Relaxed surfaces of SrLaFeO4 (P4/nmm)

Miller indices refer to the conventional cell with roughly a = 3.9 Å, c = 12.8 Å. A slab's termination, or an adsorbate's site, needn't be the most stable one. Unless it was free, the lattice is the bulk crystal's, which may come from another functional.

A (110) slab with OH added as an adsorbate (8 Fe, 1 H, 8 La, 33 O and 8 Sr atoms, net moment 1 μB), relaxed in r2SCAN with the first 40 atoms held:
58
Lattice="5.424 0 0 0 12.9511 0 0 0 26.4895" pbc="T T F"
O 2.444 3.375 6.816
O 5.156 9.576 6.816
Sr 1.342 1.32 7.93
Fe 3.89 3.066 7.915
Fe 1.178 9.885 7.915
Sr 4.054 11.631 7.93
O 4.074 1.152 8.017
O 1.362 11.799 8.017
La 1.404 5.086 8.053
La 4.116 7.866 8.053
O 4.206 5.529 8.171
O 1.494 7.422 8.171
O 0.094 3.282 9.081
O 2.806 9.669 9.081
O 2.783 3.337 9.418
O 0.071 9.614 9.418
O 1.356 1.107 10.639
Sr 4.068 1.359 10.639
Fe 1.356 3.049 10.639
La 4.068 5.045 10.639
O 1.356 5.566 10.639
O 4.068 7.385 10.639
La 1.356 7.906 10.639
Fe 4.068 9.902 10.639
Sr 1.356 11.592 10.639
O 4.068 11.844 10.639
O 0 3.344 11.995
O 2.712 3.344 11.995
O 0 9.607 11.995
O 2.712 9.607 11.995
O 4.068 1.107 13.351
Sr 1.356 1.359 13.351
Fe 4.068 3.049 13.351
La 1.356 5.045 13.351
O 4.068 5.566 13.351
O 1.356 7.385 13.351
La 4.068 7.906 13.351
Fe 1.356 9.902 13.351
Sr 4.068 11.592 13.351
O 1.356 11.844 13.351
O 2.775 9.609 14.58
O 0.046 3.387 14.673
O 2.721 3.237 14.789
O 0.069 9.683 14.914
O 1.585 5.589 15.751
O 4.241 7.349 15.821
O 1.278 1.128 15.887
La 1.391 7.867 15.928
La 4.044 5.06 15.966
Sr 1.328 11.645 16.038
O 4.041 11.834 15.976
Sr 4.058 1.368 16.125
Fe 1.297 3.054 16.073
Fe 3.878 9.93 16.08
O 0.057 3.293 17.213
O 2.456 9.587 17.183
O 2.707 3.296 17.374
H 2.244 3.375 18.213

A (110) slab (8 Fe, 8 La, 32 O and 8 Sr atoms), relaxed in r2SCAN with the first 40 atoms held:
56
Lattice="5.424 0 0 0 12.9511 0 0 0 26.4895" pbc="T T F"
O 2.444 3.375 6.816
O 5.156 9.576 6.816
Sr 1.342 1.32 7.93
Fe 3.89 3.066 7.915
Fe 1.178 9.885 7.915
Sr 4.054 11.631 7.93
O 4.074 1.152 8.017
O 1.362 11.799 8.017
La 1.404 5.086 8.053
La 4.116 7.866 8.053
O 4.206 5.529 8.171
O 1.494 7.422 8.171
O 0.094 3.282 9.081
O 2.806 9.669 9.081
O 2.783 3.337 9.418
O 0.071 9.614 9.418
O 1.356 1.107 10.639
Sr 4.068 1.359 10.639
Fe 1.356 3.049 10.639
La 4.068 5.045 10.639
O 1.356 5.566 10.639
O 4.068 7.385 10.639
La 1.356 7.906 10.639
Fe 4.068 9.902 10.639
Sr 1.356 11.592 10.639
O 4.068 11.844 10.639
O 0 3.344 11.995
O 2.712 3.344 11.995
O 0 9.607 11.995
O 2.712 9.607 11.995
O 4.068 1.107 13.351
Sr 1.356 1.359 13.351
Fe 4.068 3.049 13.351
La 1.356 5.045 13.351
O 4.068 5.566 13.351
O 1.356 7.385 13.351
La 4.068 7.906 13.351
Fe 1.356 9.902 13.351
Sr 4.068 11.592 13.351
O 1.356 11.844 13.351
O 0.071 3.339 14.571
O 2.784 9.613 14.571
O 2.806 3.281 14.907
O 0.094 9.67 14.908
O 1.499 5.527 15.823
O 4.207 7.425 15.821
La 4.114 5.085 15.936
La 1.404 7.866 15.937
O 1.362 1.153 15.972
O 4.075 11.798 15.973
Sr 4.054 1.321 16.058
Fe 1.178 3.069 16.074
Fe 3.89 9.883 16.074
Sr 1.341 11.631 16.059
O 5.154 3.375 17.172
O 2.442 9.577 17.172
